Relaxed structures from a DFT study of interstitial Cu at the intrinsic stacking fault on (111) in GaAs (F-43m)

They can include metastable forms, forms that only their symmetry keeps from distorting, and reference structures, such as a clean host or a free molecule. Many lattices were held, and may come from another functional. Learned potentials proposed many of the starting structures, and made any amorphous part.

A periodic cell with the fault and a point defect at one site (96 As, 1 Cu and 96 Ga atoms, charge +1), relaxed in r2SCAN:
193
Lattice="12.0318 -6.9465 0 0 13.8931 0 0 0 26.2312" pbc="T T T"
As 10.022 -3.471 2.43
As 4.011 -0.001 2.431
As 8.02 0 2.433
As 12.03 0.001 2.436
As 2.004 3.474 2.431
As 6.023 3.477 2.426
As 10.028 3.473 2.432
As 4.01 6.946 2.432
As 8.022 6.948 2.432
As 12.03 6.946 2.432
As 2.005 10.415 2.43
As 6.016 10.418 2.436
Ga 8.021 -4.631 3.249
Ga 12.026 -4.629 3.234
Ga 6.016 -1.159 3.244
Ga 10.025 -1.156 3.246
Ga 4.018 2.32 3.225
Ga 8.024 2.316 3.243
Ga 2.004 5.79 3.244
Ga 6.017 5.791 3.243
Ga 10.025 5.788 3.246
Ga -0.001 9.263 3.249
Ga 4.011 9.26 3.246
Ga 2.004 12.73 3.234
As 8.022 -4.631 5.709
As 12.018 -4.626 5.696
As 6.017 -1.162 5.705
As 10.022 -1.155 5.706
As 4.043 2.335 5.684
As 8.028 2.318 5.702
As 2.001 5.793 5.705
As 6.02 5.794 5.701
As 10.02 5.786 5.706
As 0 9.264 5.709
As 4.01 9.258 5.706
As 2.002 12.722 5.696
Ga 2.028 1.172 6.39
Ga 8.022 -2.318 6.524
Ga 12.028 -2.31 6.512
Ga 6.031 1.152 6.509
Ga 10.028 1.159 6.524
Ga 4.013 4.648 6.509
Ga 8.016 4.629 6.525
Ga 12.021 4.632 6.525
Ga 2.003 8.107 6.524
Ga 6.017 8.106 6.524
Ga 10.021 8.096 6.525
Ga 4.013 11.573 6.512
As 1.955 1.13 8.874
As 8.009 -2.317 8.982
As 11.98 -2.303 8.975
As 6.031 1.157 8.968
As 10.018 1.157 8.981
As 4.016 4.646 8.968
As 8.006 4.623 8.983
As 12.012 4.621 8.984
As 1.997 8.096 8.982
As 6.011 8.099 8.981
As 10.007 8.094 8.984
As 3.995 11.528 8.975
Ga 4.062 -0.065 9.733
Ga 1.974 3.553 9.733
Ga 9.996 -3.491 9.813
Ga 8.026 -0.007 9.815
Ga 12.02 0.01 9.814
Ga 6.005 3.468 9.813
Ga 10.008 3.467 9.814
Ga 8.005 6.935 9.814
Ga 12.004 6.931 9.806
Ga 4.006 6.956 9.815
Ga 1.974 10.404 9.813
Ga 6.018 10.406 9.813
Cu 2.737 1.582 11.07
As 9.991 -3.493 12.278
As 4.047 -0.025 12.323
As 8.021 -0.003 12.281
As 12.023 -0.003 12.279
As 2.001 3.52 12.324
As 6.01 3.471 12.28
As 10.011 3.466 12.28
As 4.008 6.949 12.281
As 8.007 6.938 12.281
As 12.013 6.937 12.294
As 1.97 10.4 12.277
As 6.008 10.415 12.279
Ga 8.002 -2.311 13.121
Ga 11.957 -2.309 13.112
Ga 6.041 1.171 13.135
Ga 10.021 1.155 13.117
Ga 4.035 4.647 13.135
Ga 8.014 4.628 13.116
Ga 12.008 4.618 13.123
Ga 1.999 8.087 13.121
Ga 6.01 8.102 13.117
Ga 10.003 8.091 13.123
Ga 3.978 11.511 13.112
Ga 1.933 1.117 13.295
As 8.017 -2.316 15.582
As 12.024 -2.317 15.574
As 6.024 1.162 15.593
As 10.024 1.157 15.58
As 4.018 4.636 15.593
As 8.018 4.629 15.579
As 12.026 4.626 15.584
As 2.003 8.101 15.582
As 6.014 8.103 15.579
As 10.019 8.102 15.584
As 4.006 11.571 15.574
As 2.004 1.157 15.693
Ga 10.021 -3.476 16.406
Ga 4.04 -0.018 16.42
Ga 8.027 -0.003 16.41
Ga 12.028 0.002 16.402
Ga 2.005 3.507 16.42
Ga 6.021 3.476 16.418
Ga 10.02 3.47 16.406
Ga 8.015 6.942 16.406
Ga 12 6.928 16.43
Ga 4.011 6.953 16.41
Ga 2 10.416 16.406
Ga 6.016 10.416 16.402
As 10.023 -3.474 18.855
As 4.015 -0.007 18.865
As 8.022 -0.002 18.858
As 12.03 -0.003 18.853
As 2.002 3.479 18.865
As 6.016 3.473 18.864
As 10.024 3.471 18.855
As 4.009 6.947 18.858
As 8.018 6.944 18.855
As 12.024 6.942 18.872
As 2.003 10.416 18.855
As 6.013 10.418 18.853
Ga 12.027 -4.63 19.675
Ga 6.021 -1.163 19.679
Ga 10.026 -1.159 19.674
Ga 4.011 2.315 19.673
Ga 8.022 2.312 19.676
Ga 12.029 2.313 19.671
Ga 2.004 5.794 19.679
Ga 6.014 5.79 19.676
Ga 10.018 5.783 19.68
Ga 4.01 9.261 19.674
Ga 8.018 9.26 19.67
Ga 2.004 12.73 19.675
As 12.03 -4.631 22.126
As 6.017 -1.161 22.128
As 10.026 -1.16 22.126
As 4.009 2.314 22.125
As 8.021 2.314 22.127
As 2.004 5.79 22.129
As 6.015 5.788 22.127
As 10.024 5.786 22.129
As -0.001 9.26 22.123
As 4.01 9.261 22.126
As 8.019 9.261 22.123
As 2.005 12.733 22.126
Ga 8.022 -2.318 22.941
Ga 2.004 1.156 22.94
Ga 6.015 1.156 22.939
Ga 10.027 1.156 22.941
Ga -0.001 4.631 22.942
Ga 4.01 4.63 22.939
Ga 8.02 4.629 22.942
Ga 2.004 8.105 22.941
Ga 6.015 8.104 22.941
Ga 10.025 8.104 22.939
Ga -0.001 11.575 22.939
Ga 4.011 11.576 22.941
As 10.026 -5.788 25.393
As 4.011 -2.317 25.395
As 8.02 -2.316 25.394
As 2.004 1.157 25.394
As 6.015 1.157 25.393
As 10.026 1.157 25.395
As -0.001 4.632 25.395
As 4.01 4.63 25.393
As 8.023 4.632 25.394
As 2.004 8.103 25.395
As 6.015 8.104 25.395
As 0 11.577 25.393
Ga 6.016 -3.474 26.21
Ga 10.025 -3.473 26.205
Ga -0.001 -0.001 26.206
Ga 4.011 -0.001 26.205
Ga 8.021 0 26.207
Ga 2.005 3.473 26.205
Ga 6.018 3.474 26.202
Ga 10.028 3.473 26.207
Ga 0 6.947 26.21
Ga 4.01 6.946 26.206
Ga 8.021 6.947 26.207
Ga 2.005 10.418 26.205

A periodic cell with the fault and a point defect at one site (96 As, 1 Cu and 96 Ga atoms, charge +1), relaxed in r2SCAN:
193
Lattice="12.0318 -6.9465 0 0 13.8931 0 0 0 26.2312" pbc="T T T"
Ga 6.016 -3.47 0
Ga 10.028 -3.474 0
Ga 4.009 -0.034 0.019
Ga 8.09 -0.04 0.021
Ga 1.974 3.491 0.019
Ga 6.045 3.491 0.017
Ga 10.024 3.472 -0.001
Ga 0.002 6.947 0
Ga 8.018 6.947 -0.001
Ga 11.959 6.905 0.021
Ga 4.011 7.024 0.02
Ga 2.004 10.423 -0.001
As 10.024 -3.472 2.449
As 12.03 0.002 2.45
As 10.027 3.475 2.449
As 8.022 6.948 2.449
As 2.004 10.419 2.449
As 6.015 10.419 2.449
As 12.03 -6.946 2.461
As 4.01 0.002 2.461
As 8.021 0.001 2.462
As 2.006 3.473 2.462
As 6.014 3.473 2.46
As 4.01 6.947 2.461
Ga 8.021 -4.63 3.272
Ga 12.026 -4.627 3.274
Ga 6.015 -1.164 3.274
Ga 10.031 -1.16 3.276
Ga 4.01 2.317 3.279
Ga 8.026 2.32 3.274
Ga 1.999 5.793 3.275
Ga 6.021 5.792 3.274
Ga 10.021 5.787 3.276
Ga -0.001 9.263 3.272
Ga 4.01 9.267 3.276
Ga 2.005 12.729 3.274
As 8.02 -4.631 5.722
As 12.031 -4.631 5.724
As 2.004 -1.158 5.724
As 6.015 -1.159 5.724
As 10.026 -1.158 5.725
As 4.01 2.316 5.727
As 8.021 2.316 5.724
As 2.004 5.789 5.724
As 6.015 5.789 5.724
As 10.025 5.789 5.725
As -0.001 9.262 5.722
As 4.01 9.263 5.725
Ga 10.025 -5.788 6.541
Ga 4.01 -2.315 6.542
Ga 8.021 -2.316 6.541
Ga 2.004 1.157 6.541
Ga 6.017 1.157 6.542
Ga 10.027 1.158 6.541
Ga 0 4.631 6.543
Ga 4.01 4.632 6.542
Ga 8.021 4.631 6.543
Ga 2.004 8.105 6.541
Ga 6.016 8.105 6.541
Ga -0.001 11.577 6.541
As 10.026 -5.789 8.992
As 4.01 -2.316 8.993
As 8.02 -2.316 8.992
As 2.004 1.157 8.992
As 6.016 1.157 8.992
As 10.026 1.157 8.992
As -0.001 4.631 8.993
As 4.01 4.631 8.993
As 8.02 4.631 8.993
As 2.005 8.104 8.992
As 6.015 8.104 8.992
As -0.001 11.577 8.992
Ga 6.016 -3.474 9.814
Ga 10.026 -3.474 9.813
Ga -0.001 0 9.814
Ga 4.01 0 9.813
Ga 8.021 0 9.813
Ga 2.005 3.473 9.814
Ga 6.016 3.473 9.814
Ga 10.027 3.473 9.813
Ga 0 6.947 9.814
Ga 4.01 6.947 9.813
Ga 8.021 6.947 9.813
Ga 2.005 10.419 9.813
As 6.016 -3.475 12.279
As 10.026 -3.474 12.279
As 4.01 -0.001 12.279
As 8.021 -0.001 12.279
As 2.005 3.472 12.279
As 6.016 3.472 12.28
As 10.027 3.472 12.279
As 0 6.946 12.279
As 4.01 6.946 12.279
As 8.021 6.946 12.279
As 2.004 10.419 12.279
As -0.001 13.892 12.279
Ga 8.021 -2.317 13.101
Ga 12.03 -2.316 13.1
Ga 2.004 1.156 13.1
Ga 6.015 1.156 13.1
Ga 10.026 1.157 13.101
Ga 4.01 4.63 13.1
Ga 8.021 4.63 13.099
Ga 2.005 8.103 13.102
Ga 6.015 8.103 13.101
Ga 10.026 8.103 13.101
Ga -0.001 11.576 13.101
Ga 4.01 11.575 13.099
As 10.027 -5.789 15.569
As 8.022 -2.316 15.57
As 12.029 -2.314 15.568
As 2.005 1.157 15.569
As 6.017 1.157 15.569
As 10.027 1.158 15.57
As 4.011 4.632 15.569
As 8.025 4.632 15.567
As 2.006 8.104 15.57
As 6.017 8.104 15.57
As 0.001 11.577 15.57
As 4.011 11.573 15.567
Ga 6.018 -3.474 16.385
Ga 10.027 -3.474 16.385
Ga 0 -0.001 16.384
Ga 4.011 -0.004 16.376
Ga 8.023 -0.001 16.384
Ga 2.003 3.475 16.376
Ga 6.02 3.475 16.375
Ga 10.028 3.473 16.385
Ga 0.001 6.947 16.385
Ga 4.012 6.947 16.384
Ga 8.022 6.947 16.385
Ga 2.006 10.419 16.386
As 6.017 -3.475 18.842
As 10.026 -3.474 18.843
As 4.011 -0.016 18.837
As 8.024 -0.002 18.842
As 1.992 3.481 18.837
As 6.031 3.481 18.837
As 10.028 3.473 18.843
As -0.001 6.948 18.842
As 4.01 6.949 18.843
As 8.022 6.947 18.843
As 12.029 6.945 18.842
As 2.005 10.419 18.843
Ga 4.012 2.315 19.563
Ga 8.022 -4.631 19.658
Ga 12.026 -4.636 19.656
Ga 6.023 -1.161 19.656
Ga 10.03 -1.159 19.657
Ga 8.028 2.311 19.656
Ga 2.006 5.797 19.656
Ga 6.015 5.797 19.656
Ga 10.024 5.787 19.657
Ga 0.001 9.262 19.658
Ga 4.011 9.265 19.657
Ga 1.998 12.733 19.656
As 8.021 -4.63 22.118
As 12.021 -4.622 22.116
As 6.015 -1.17 22.116
As 10.025 -1.156 22.117
As 4.011 2.317 22.065
As 8.032 2.324 22.116
As 1.993 5.795 22.116
As 6.029 5.795 22.116
As 10.028 5.79 22.116
As 0 9.263 22.118
As 4.011 9.262 22.117
As 2.007 12.723 22.116
Ga 8.026 -2.317 22.936
Ga 12.027 -2.311 22.939
Ga 1.973 1.141 22.914
Ga 6.048 1.141 22.914
Ga 10.032 1.155 22.936
Ga 8.027 4.635 22.939
Ga 12.027 4.63 22.935
Ga 4.011 4.668 22.913
Ga 2.006 8.111 22.936
Ga 6.016 8.111 22.936
Ga 10.023 8.102 22.935
Ga 4.011 11.572 22.939
Cu 4.004 2.303 24.554
As 10.014 -5.783 25.393
As 8.022 -2.327 25.393
As 12.022 -2.309 25.394
As 1.965 1.136 25.416
As 6.052 1.138 25.415
As 10.037 1.163 25.393
As 8.03 4.637 25.393
As 12.03 4.618 25.393
As 4.01 4.669 25.413
As 1.996 8.111 25.394
As 6.025 8.111 25.394
As 4.01 11.568 25.393

A periodic cell with the fault and a point defect at one site (96 As, 1 Cu and 96 Ga atoms, charge +1), relaxed in r2SCAN:
193
Lattice="12.0318 -6.9465 0 0 13.8931 0 0 0 26.2312" pbc="T T T"
Cu 1.987 1.123 1.598
As 10.015 -3.467 2.433
As 8.029 0.004 2.433
As 12.022 0.006 2.434
As 6.025 3.48 2.434
As 10.023 3.457 2.433
As 4.016 6.951 2.433
As 8.007 6.952 2.433
As 2.004 10.41 2.433
As 6.015 10.406 2.434
As 4.045 -0.018 2.458
As 2.003 3.505 2.452
As 11.983 6.923 2.461
Ga 8.022 -4.633 3.271
Ga 11.997 -4.615 3.291
Ga 6.083 -1.2 3.292
Ga 10.028 -1.157 3.271
Ga 4.041 2.334 3.29
Ga 8.017 2.312 3.271
Ga 9.947 5.742 3.295
Ga 6.01 5.789 3.271
Ga 2.003 5.86 3.289
Ga -0.001 9.264 3.271
Ga 4.009 9.263 3.27
Ga 2.001 12.701 3.291
As 8.019 -4.63 5.721
As 2.004 -1.155 5.733
As 6.015 -1.158 5.732
As 10.025 -1.156 5.721
As 0 2.315 5.733
As 4.01 2.317 5.733
As 8.022 2.317 5.721
As 2.004 5.789 5.731
As 6.016 5.791 5.721
As 10.025 5.788 5.735
As -0.001 9.26 5.721
As 4.01 9.261 5.72
Ga 10.02 -5.784 6.546
Ga 8.025 -2.317 6.548
Ga 12.026 -2.312 6.546
Ga 2.005 1.159 6.549
Ga 6.021 1.162 6.546
Ga 10.026 1.159 6.544
Ga 4.015 4.635 6.546
Ga 8.015 4.629 6.549
Ga 2.005 8.109 6.547
Ga 6.016 8.105 6.544
Ga 0 11.571 6.545
Ga 4.01 11.572 6.545
As 10.026 -5.788 8.994
As 4.011 -2.315 8.993
As 8.022 -2.315 8.995
As 2.005 1.159 8.996
As 6.016 1.159 8.994
As 10.027 1.159 8.993
As 0 4.633 8.994
As 4.011 4.633 8.994
As 8.02 4.632 8.997
As 2.005 8.106 8.995
As 6.016 8.106 8.993
As 0 11.578 8.994
Ga 6.016 -3.473 9.818
Ga 10.027 -3.472 9.818
Ga -0.001 0.001 9.817
Ga 4.012 0 9.817
Ga 8.022 0.002 9.817
Ga 2.005 3.476 9.817
Ga 6.015 3.474 9.819
Ga 10.026 3.474 9.818
Ga 0 6.949 9.818
Ga 4.011 6.949 9.818
Ga 8.02 6.948 9.818
Ga 2.006 10.421 9.818
As 6.015 -3.473 12.28
As 10.026 -3.473 12.281
As -0.001 0.001 12.28
As 4.01 0.001 12.28
As 8.021 0.001 12.281
As 2.005 3.474 12.28
As 6.015 3.474 12.282
As 10.026 3.474 12.281
As -0.001 6.948 12.281
As 4.011 6.948 12.281
As 8.02 6.948 12.281
As 2.005 10.421 12.281
Ga 10.025 -5.788 13.104
Ga 4.01 -2.315 13.104
Ga 8.02 -2.315 13.104
Ga 2.004 1.158 13.104
Ga 6.015 1.158 13.104
Ga 10.026 1.158 13.105
Ga -0.001 4.632 13.104
Ga 4.01 4.632 13.104
Ga 8.021 4.632 13.104
Ga 12.03 4.632 13.104
Ga 2.005 8.105 13.104
Ga 6.015 8.105 13.105
As 10.026 -5.788 15.57
As 4.011 -2.315 15.57
As 8.021 -2.315 15.57
As 2.006 1.159 15.569
As 6.017 1.159 15.57
As 10.027 1.158 15.571
As 0 4.632 15.57
As 4.011 4.632 15.57
As 8.022 4.632 15.569
As 2.006 8.105 15.57
As 6.016 8.105 15.571
As 0 11.578 15.57
Ga 6.016 -3.472 16.386
Ga 10.027 -3.472 16.385
Ga 0 0.001 16.384
Ga 4.012 0.001 16.385
Ga 8.022 0.001 16.387
Ga 2.006 3.475 16.384
Ga 6.017 3.475 16.384
Ga 10.027 3.474 16.387
Ga 0.001 6.948 16.386
Ga 4.011 6.948 16.387
Ga 8.022 6.948 16.387
Ga 2.006 10.42 16.385
As 6.016 -3.474 18.842
As 10.023 -3.472 18.84
As 4.011 0 18.841
As 8.022 -0.001 18.842
As 2.005 3.474 18.841
As 6.019 3.475 18.839
As 10.026 3.472 18.842
As 0 6.947 18.842
As 4.01 6.947 18.843
As 8.021 6.945 18.842
As 12.03 6.946 18.84
As 2.005 10.417 18.84
Ga 12.029 -4.63 19.645
Ga 4.014 2.318 19.645
Ga 2.005 12.733 19.645
Ga 6.017 -1.159 19.654
Ga 10.027 -1.157 19.654
Ga 8.021 2.314 19.655
Ga 2.005 5.79 19.653
Ga 6.015 5.789 19.654
Ga 10.026 5.788 19.653
Ga -0.001 9.262 19.655
Ga 4.012 9.262 19.655
Ga 8.021 9.261 19.654
As 12.018 -4.624 22.107
As 6.019 -1.16 22.113
As 10.026 -1.157 22.113
As 4.023 2.323 22.108
As 8.022 2.315 22.114
As 12.03 2.315 22.114
As 2.005 5.792 22.113
As 6.016 5.789 22.113
As 10.023 5.787 22.113
As 4.011 9.261 22.114
As 8.019 9.261 22.113
As 2.005 12.719 22.107
Ga 2.004 1.156 22.835
Ga 4.018 -2.318 22.928
Ga 8.024 -2.317 22.928
Ga 6.021 1.153 22.927
Ga 10.026 1.157 22.93
Ga 0.001 4.639 22.927
Ga 4.009 4.639 22.927
Ga 8.019 4.63 22.928
Ga 12.025 4.629 22.927
Ga 2.005 8.108 22.928
Ga 6.015 8.104 22.93
Ga 10.02 8.1 22.927
As 2.004 1.161 25.339
As 10.015 -5.781 25.387
As 8.02 -2.315 25.388
As 12.02 -2.309 25.387
As 6.026 1.166 25.388
As 10.026 1.159 25.389
As 4.022 4.637 25.387
As 8.021 4.632 25.388
As 2.004 8.104 25.388
As 6.015 8.105 25.389
As 0.001 11.567 25.388
As 4.009 11.567 25.389
Ga 6.02 -3.475 26.207
Ga 10.021 -3.469 26.209
Ga 4.041 -0.015 26.187
Ga 8.025 -0.003 26.207
Ga 2.005 3.51 26.184
Ga 6.02 3.477 26.211
Ga 10.021 3.472 26.206
Ga 8.017 6.944 26.206
Ga 11.998 6.93 26.189
Ga 0 6.952 26.208
Ga 4.01 6.953 26.207
Ga 2.005 10.415 26.209

A periodic cell with the fault and a point defect at one site (96 As, 1 Cu and 96 Ga atoms, charge +1), relaxed in r2SCAN:
193
Lattice="12.0318 -6.9465 0 0 13.8931 0 0 0 26.2312" pbc="T T T"
Cu 2.786 1.611 1.302
As 6.025 -3.471 2.434
As 10.019 -3.47 2.439
As 0.016 0.009 2.434
As 8.064 0.022 2.426
As 6.034 3.484 2.443
As 10.036 3.483 2.436
As 0.007 6.954 2.435
As 4.052 6.973 2.426
As 8.035 6.95 2.436
As 2.004 10.411 2.439
As 4.05 -0.062 2.482
As 1.971 3.54 2.483
Ga 12.007 -4.626 3.282
Ga 6.127 -1.178 3.284
Ga 10.047 -1.16 3.27
Ga 4.067 2.349 3.348
Ga 8.041 2.33 3.271
Ga 12.03 2.319 3.268
Ga 6.038 5.798 3.271
Ga 10.035 5.794 3.265
Ga 2.044 5.897 3.284
Ga 4.019 9.281 3.269
Ga 8.024 9.259 3.268
Ga 1.997 12.711 3.282
As 8.023 -4.63 5.719
As 12.027 -4.629 5.728
As 6.024 -1.155 5.726
As 10.031 -1.154 5.719
As 8.029 2.321 5.72
As 2.012 5.796 5.727
As 6.025 5.793 5.72
As 10.033 5.793 5.716
As 0.002 9.263 5.719
As 4.016 9.264 5.719
As 2.004 12.731 5.728
As 4.007 2.314 5.767
Ga 4.014 -2.317 6.54
Ga 8.031 -2.317 6.545
Ga 1.99 1.149 6.55
Ga 6.035 1.159 6.548
Ga 10.032 1.16 6.542
Ga 0.001 4.636 6.54
Ga 4.021 4.647 6.548
Ga 8.03 4.636 6.541
Ga 12.03 4.629 6.545
Ga 2.009 8.115 6.545
Ga 6.021 8.109 6.542
Ga 10.024 8.104 6.545
As 10.031 -5.786 8.993
As 4.018 -2.311 8.989
As 8.028 -2.312 8.992
As 2.008 1.16 8.996
As 6.024 1.161 8.995
As 10.032 1.161 8.99
As 0.007 4.636 8.989
As 4.017 4.637 8.995
As 8.028 4.636 8.99
As 2.011 8.11 8.993
As 6.021 8.108 8.99
As 0.004 11.58 8.993
Ga 6.023 -3.47 9.814
Ga 10.034 -3.47 9.814
Ga 0.002 0.002 9.818
Ga 4.017 0.003 9.814
Ga 8.03 0.003 9.816
Ga 2.011 3.478 9.814
Ga 6.025 3.479 9.815
Ga 10.032 3.476 9.815
Ga 0.006 6.952 9.814
Ga 4.017 6.953 9.816
Ga 8.026 6.951 9.815
Ga 2.012 10.425 9.814
As 6.021 -3.47 12.278
As 10.033 -3.47 12.277
As 0.004 0.003 12.28
As 4.016 0.004 12.277
As 8.027 0.003 12.278
As 2.011 3.477 12.277
As 6.022 3.477 12.278
As 10.032 3.476 12.278
As 0.005 6.95 12.277
As 4.016 6.951 12.279
As 8.026 6.95 12.278
As 2.011 10.424 12.277
Ga 10.031 -5.785 13.101
Ga 4.016 -2.312 13.1
Ga 8.026 -2.313 13.1
Ga 2.01 1.161 13.1
Ga 6.021 1.161 13.1
Ga 10.032 1.161 13.102
Ga 0.005 4.634 13.101
Ga 4.015 4.635 13.1
Ga 8.027 4.635 13.1
Ga 2.01 8.108 13.1
Ga 6.021 8.108 13.102
Ga 0.005 11.58 13.101
As 10.033 -5.784 15.566
As 4.017 -2.312 15.566
As 8.027 -2.311 15.566
As 2.011 1.162 15.566
As 6.022 1.162 15.565
As 10.033 1.162 15.567
As 0.006 4.635 15.566
As 4.017 4.635 15.566
As 8.029 4.636 15.565
As 2.011 8.108 15.566
As 6.022 8.108 15.567
As 0.006 11.581 15.566
Ga 6.023 -3.469 16.382
Ga 10.033 -3.469 16.381
Ga 0.006 0.004 16.38
Ga 4.017 0.004 16.381
Ga 8.027 0.004 16.381
Ga 2.012 3.478 16.381
Ga 6.024 3.479 16.377
Ga 10.033 3.477 16.382
Ga 0.007 6.951 16.381
Ga 4.017 6.95 16.381
Ga 8.028 6.951 16.382
Ga 2.012 10.424 16.381
As 6.022 -3.471 18.837
As 10.03 -3.468 18.836
As 0.004 0.002 18.837
As 4.017 0.002 18.837
As 8.026 0.004 18.837
As 2.011 3.477 18.837
As 6.028 3.48 18.832
As 10.033 3.477 18.838
As 4.016 6.949 18.837
As 0.005 6.95 18.837
As 8.027 6.951 18.838
As 2.012 10.421 18.836
Ga 8.027 -4.628 19.65
Ga 2.01 -1.157 19.643
Ga 6.022 -1.156 19.648
Ga 10.031 -1.153 19.648
Ga 0.003 2.319 19.643
Ga 4.023 2.323 19.634
Ga 8.029 2.319 19.649
Ga 2.01 5.793 19.648
Ga 6.022 5.794 19.649
Ga 0.006 9.266 19.65
Ga 4.018 9.264 19.648
Ga 10.03 5.791 19.652
As 8.031 -4.627 22.109
As 12.03 -4.625 22.106
As 6.024 -1.159 22.109
As 10.029 -1.151 22.107
As 4.047 2.336 22.096
As 8.033 2.32 22.108
As 2.009 5.796 22.109
As 6.026 5.796 22.108
As 10.028 5.789 22.112
As 0.008 9.268 22.109
As 4.018 9.26 22.107
As 2.01 12.73 22.106
Ga 2.036 1.175 22.824
Ga 4.02 -2.318 22.913
Ga 8.03 -2.315 22.925
Ga 6.036 1.155 22.919
Ga 10.037 1.164 22.925
Ga 0.003 4.64 22.913
Ga 4.019 4.65 22.919
Ga 8.023 4.632 22.931
Ga 12.03 4.634 22.927
Ga 2.011 8.111 22.925
Ga 6.027 8.11 22.925
Ga 10.028 8.101 22.927
As 1.971 1.136 25.317
As 8.021 -2.316 25.385
As 11.988 -2.3 25.375
As 6.033 1.156 25.38
As 10.031 1.162 25.384
As 4.019 4.646 25.38
As 8.013 4.625 25.391
As 12.022 4.622 25.386
As 2.005 8.103 25.385
As 6.023 8.105 25.384
As 10.014 8.1 25.386
As 4.003 11.529 25.375
Ga 6.028 -3.479 26.21
Ga 10.009 -3.487 26.218
Ga 4.067 -0.072 26.153
Ga 8.038 -0.004 26.201
Ga 6.009 3.468 26.215
Ga 10.018 3.471 26.211
Ga 1.973 3.557 26.153
Ga 8.015 6.939 26.211
Ga 12.004 6.93 26.203
Ga 0.001 6.959 26.21
Ga 4.016 6.962 26.201
Ga 1.985 10.41 26.218
